Relaxed structures: Ge0.875Sn0.125/Si0.875Sn0.125 on Si0.875Sn0.125(001)

Each layer is strained to the substrate's lattice, and an alloy is one quasirandom cell.

Bulk Ge0.875Sn0.125, strained in its (001) plane (28 Ge and 4 Sn atoms), relaxed in r2SCAN+rVV10:
32
Lattice="7.8758 0 0 0 7.8758 0 0 0 11.8303" pbc="T T T"
Ge 0.02 0.007 0.74
Ge 0.033 3.937 0.755
Ge 3.922 7.817 0.849
Ge 3.909 3.996 0.865
Ge 1.936 3.951 2.238
Ge 5.941 3.966 2.219
Ge 5.942 7.843 2.221
Ge 1.937 7.861 2.245
Ge 1.887 1.984 3.599
Ge 5.993 1.967 3.62
Ge 1.956 5.886 3.696
Ge 5.925 5.903 3.721
Ge 0.034 1.989 5.121
Sn 3.912 1.981 5.136
Ge 0.02 5.888 5.146
Ge 3.921 5.877 5.159
Ge 0.098 7.873 6.517
Ge 0.023 3.943 6.608
Ge 3.819 7.79 6.63
Ge 3.926 4.003 6.72
Sn 5.933 0.048 8.043
Ge 5.947 3.914 8.061
Ge 1.939 3.97 8.14
Ge 1.921 7.837 8.126
Ge 1.891 1.963 9.523
Ge 6.002 2.063 9.594
Ge 1.944 5.906 9.648
Sn 5.904 5.839 9.736
Ge 0.025 1.987 11.094
Sn 3.93 1.981 11.1
Ge 0.098 5.899 11.198
Ge 3.82 5.895 11.217

A superlattice of the two layers (43 Ge, 43 Si and 10 Sn atoms), relaxed in r2SCAN:
96
Lattice="7.8758 0 0 0 7.8758 0 0 0 34.4331" pbc="T T T"
Ge 7.851 3.962 0.662
Ge 7.859 7.853 0.69
Ge 3.962 4.065 0.789
Ge 3.955 7.752 0.819
Ge 1.932 3.985 2.123
Ge 5.945 3.979 2.206
Ge 1.933 7.828 2.178
Ge 5.946 7.831 2.22
Ge 1.892 1.996 3.5
Ge 5.991 1.969 3.597
Ge 1.948 5.875 3.661
Ge 5.931 5.901 3.721
Ge 0.053 1.993 5.076
Sn 3.894 1.986 5.095
Ge 0.027 5.884 5.138
Ge 3.914 5.873 5.141
Ge 0.104 0.005 6.501
Ge 0.029 3.935 6.597
Ge 3.812 7.796 6.611
Ge 3.921 3.996 6.707
Sn 5.931 0.053 8.038
Ge 5.947 3.912 8.058
Ge 1.94 3.966 8.14
Ge 1.922 7.837 8.125
Ge 1.892 1.962 9.531
Ge 6.003 2.065 9.607
Sn 5.904 5.839 9.749
Ge 1.945 5.903 9.656
Ge 0.031 1.989 11.114
Sn 3.925 1.984 11.119
Ge 0.104 5.892 11.223
Ge 3.814 5.889 11.244
Ge 0.025 0.008 12.595
Ge 0.049 3.932 12.633
Ge 3.891 3.987 12.74
Ge 3.913 7.821 12.703
Ge 5.939 3.964 14.075
Ge 5.939 7.844 14.064
Ge 1.936 7.873 14.124
Ge 1.936 3.938 14.17
Ge 5.995 1.96 15.469
Ge 1.881 1.955 15.555
Ge 1.955 5.917 15.601
Ge 5.921 5.91 15.56
Ge 3.955 5.913 17.042
Ge 7.859 5.912 17.021
Sn 3.964 1.956 17.052
Ge 7.849 1.956 17.052
Si 7.853 3.967 18.409
Si 7.861 7.836 18.438
Si 3.964 4.031 18.519
Si 3.955 7.775 18.547
Si 1.938 3.979 19.745
Si 5.943 3.972 19.84
Si 1.938 7.822 19.804
Si 5.943 7.83 19.851
Si 1.856 1.992 21.01
Si 6.027 1.965 21.126
Si 1.955 5.865 21.188
Si 5.925 5.898 21.256
Si 0.063 1.987 22.517
Sn 3.886 1.984 22.527
Si 0.032 5.88 22.56
Si 3.909 5.869 22.586
Si 0.144 7.868 23.824
Si 0.036 3.939 23.931
Si 3.785 7.766 23.961
Si 3.92 4.019 24.067
Sn 5.943 0.069 25.279
Si 5.954 3.884 25.287
Si 1.936 3.969 25.392
Si 1.919 7.835 25.383
Si 1.86 1.968 26.676
Si 6.035 2.098 26.774
Si 1.941 5.902 26.818
Sn 5.912 5.804 26.934
Si 0.038 2.002 28.19
Sn 3.919 1.995 28.195
Si 0.142 5.897 28.312
Si 3.783 5.892 28.329
Si 0.03 0.009 29.569
Si 0.06 3.946 29.615
Si 3.884 4.027 29.745
Si 3.908 7.796 29.698
Si 5.945 7.844 30.941
Si 1.93 0 31.009
Si 5.946 3.977 30.955
Si 1.931 3.945 31.066
Si 6.02 1.966 32.233
Si 1.855 1.959 32.332
Si 1.947 5.923 32.4
Si 5.93 5.916 32.354
Sn 3.966 1.96 33.743
Si 7.848 1.961 33.724
Si 3.953 5.92 33.724
Si 7.86 5.918 33.718
